Relaxed structures: NiAl(110) on ZrO2(111) (baddeleyite structure)

The metal film is strained to fit the substrate, and the learned potential PET-MAD placed it. DFT then relaxed the substrate's upper half and the film's two nearest planes, with the rest of the film rigid.

The substrate's slab alone (72 O and 36 Zr atoms), relaxed in r2SCAN+rVV10:
108
Lattice="7.3281 0 0 -2.1033 20.2304 0 0 0 26.8347" pbc="T T F"
O 3.321 3.567 5.5
O 0.177 10.31 5.5
O 4.361 17.053 5.5
O 6.253 2.902 5.769
O 1.007 5.459 5.839
O 3.109 9.646 5.769
O 5.191 12.203 5.839
O -0.035 16.389 5.769
O 2.047 18.946 5.839
O 4.826 6.27 6.024
O 1.682 13.013 6.024
O -1.461 19.757 6.024
Zr 2.987 5.273 6.437
Zr -0.157 12.016 6.437
Zr 4.027 18.76 6.437
Zr 6.577 4.881 6.503
Zr 3.433 11.625 6.503
Zr 0.289 18.368 6.503
Zr 4.346 2.312 6.693
Zr 1.203 9.055 6.693
Zr 5.387 15.798 6.693
Zr 0.361 1.599 6.773
Zr 4.546 8.342 6.773
Zr 1.402 15.086 6.773
O 5.783 0.697 7.093
O 2.639 7.441 7.093
O -0.505 14.184 7.093
O 2.431 1.574 7.156
O -0.713 8.318 7.156
O 3.471 15.061 7.156
O 4.626 4.117 7.619
O 1.482 10.86 7.619
O -1.661 17.603 7.619
O 0.308 3.471 7.751
O 4.493 10.214 7.751
O 1.349 16.958 7.751
O -0.534 5.826 8.326
O 3.65 12.57 8.326
O 0.506 19.313 8.326
O 2.45 5.175 8.499
O -0.694 11.918 8.499
O 3.491 18.662 8.499
O 0.43 0.945 8.73
O 4.614 7.689 8.73
O 1.471 14.432 8.73
O 4.364 1.859 8.908
O 1.22 8.602 8.908
O 5.405 15.346 8.908
Zr 2.452 0.881 9.282
Zr -0.692 7.625 9.282
Zr 3.492 14.368 9.282
Zr 5.877 0.402 9.359
Zr 2.733 7.146 9.359
Zr -0.41 13.889 9.359
Zr 0.571 4.445 9.516
Zr 4.755 11.188 9.516
Zr 1.612 17.932 9.516
Zr 3.999 3.961 9.652
Zr 0.855 10.705 9.652
Zr 5.04 17.448 9.652
O 2.142 2.976 9.977
O -1.001 9.719 9.977
O 3.183 16.462 9.977
O 6.029 3.893 10.163
O 2.886 10.636 10.163
O -0.258 17.38 10.163
O 0.856 6.41 10.381
O 5.041 13.154 10.381
O 1.897 19.897 10.381
O 3.842 5.77 10.563
O 0.699 12.514 10.563
O 4.883 19.257 10.563
O 6.141 1.372 11.14
O 2.998 8.116 11.14
O -0.146 14.859 11.14
O 1.826 0.728 11.265
O 6.01 7.471 11.265
O 2.866 14.214 11.265
O 4.034 3.286 11.754
O 0.686 4.139 11.779
O 0.89 10.03 11.754
O 4.871 10.882 11.779
O 5.075 16.773 11.754
O 1.727 17.626 11.779
Zr 6.111 3.243 12.121
Zr 2.967 9.987 12.121
Zr -0.177 16.73 12.121
Zr 2.118 2.526 12.192
Zr 6.302 9.27 12.192
Zr 3.159 16.013 12.192
Zr 0.332 6.31 12.443
Zr 4.063 6.711 12.382
Zr 4.516 13.054 12.443
Zr 0.919 13.454 12.382
Zr 1.372 19.797 12.443
Zr 5.103 20.198 12.382
O 5.83 5.314 12.862
O 2.686 12.057 12.862
O -0.458 18.801 12.862
O 2.309 6.122 13.049
O -0.835 12.865 13.049
O 3.349 19.609 13.049
O 0.211 1.943 13.122
O 4.396 8.687 13.122
O 1.252 15.43 13.122
O 3.146 1.273 13.381
O 0.002 8.016 13.381
O 4.186 14.76 13.381

The strained film alone (52 Al and 52 Ni atoms), relaxed in r2SCAN+rVV10:
104
Lattice="7.3281 0 0 -2.1033 20.2304 0 0 0 26.8347" pbc="T T F"
Al 1.567 0.014 15.577
Al 6.478 1.57 15.577
Al 4.062 3.126 15.577
Al 1.645 4.682 15.577
Al 6.557 6.238 15.577
Al 4.14 7.794 15.577
Al 1.724 9.351 15.577
Al -0.693 10.907 15.577
Al 4.219 12.463 15.577
Al 1.802 14.019 15.577
Al -0.615 15.575 15.577
Al 4.297 17.131 15.577
Al 1.88 18.688 15.577
Ni 4.023 0.792 15.805
Ni 1.606 2.348 15.805
Ni 6.518 3.904 15.805
Ni 4.101 5.46 15.805
Ni 1.684 7.016 15.805
Ni -0.732 8.572 15.805
Ni 4.179 10.129 15.805
Ni 1.763 11.685 15.805
Ni -0.654 13.241 15.805
Ni 4.258 14.797 15.805
Ni 1.841 16.353 15.805
Ni -0.576 17.91 15.805
Ni 4.336 19.466 15.805
Al 5.23 0.012 17.699
Ni 0.358 0.79 17.72
Al 2.814 1.568 17.699
Ni 5.269 2.346 17.72
Al 0.397 3.124 17.699
Ni 2.853 3.902 17.72
Al 5.309 4.68 17.699
Ni 0.436 5.459 17.72
Al 2.892 6.237 17.699
Ni 5.348 7.015 17.72
Al 0.475 7.793 17.699
Ni 2.931 8.571 17.72
Al 5.387 9.349 17.699
Ni 0.515 10.127 17.72
Al 2.97 10.905 17.699
Ni 5.426 11.683 17.72
Al 0.554 12.461 17.699
Ni 3.009 13.24 17.72
Al 5.465 14.018 17.699
Ni 0.593 14.796 17.72
Al 3.049 15.574 17.699
Ni 5.504 16.352 17.72
Al 0.632 17.13 17.699
Ni 3.088 17.908 17.72
Al -1.785 18.686 17.699
Ni 0.671 19.464 17.72
Al 1.566 0.011 19.713
Ni 4.022 0.789 19.713
Al 6.478 1.567 19.713
Ni 1.605 2.346 19.713
Al 4.061 3.124 19.713
Ni 6.517 3.902 19.713
Al 1.645 4.68 19.713
Ni 4.1 5.458 19.713
Al 6.556 6.236 19.713
Ni 1.684 7.014 19.713
Al 4.14 7.792 19.713
Ni -0.733 8.57 19.713
Al 1.723 9.348 19.713
Ni 4.179 10.126 19.713
Al -0.694 10.905 19.713
Ni 1.762 11.683 19.713
Al 4.218 12.461 19.713
Ni -0.655 13.239 19.713
Al 1.801 14.017 19.713
Ni 4.257 14.795 19.713
Al -0.615 15.573 19.713
Ni 1.84 16.351 19.713
Al 4.296 17.129 19.713
Ni -0.576 17.907 19.713
Al 1.88 18.686 19.713
Ni 4.335 19.463 19.713
Al 5.23 0.011 21.734
Ni 0.358 0.789 21.734
Al 2.814 1.567 21.734
Ni 5.269 2.346 21.734
Al 0.397 3.124 21.734
Ni 2.853 3.902 21.734
Al 5.309 4.68 21.734
Ni 0.436 5.458 21.734
Al 2.892 6.236 21.734
Ni 5.348 7.014 21.734
Al 0.475 7.792 21.734
Ni 2.931 8.57 21.734
Al 5.387 9.348 21.734
Ni 0.515 10.127 21.734
Al 2.97 10.905 21.734
Ni 5.426 11.683 21.734
Al 0.554 12.461 21.734
Ni 3.009 13.239 21.734
Al 5.465 14.017 21.734
Ni 0.593 14.795 21.734
Al 3.049 15.573 21.734
Ni 5.504 16.351 21.734
Al 0.632 17.129 21.734
Ni 3.088 17.907 21.734
Al -1.785 18.685 21.734
Ni 0.671 19.463 21.734
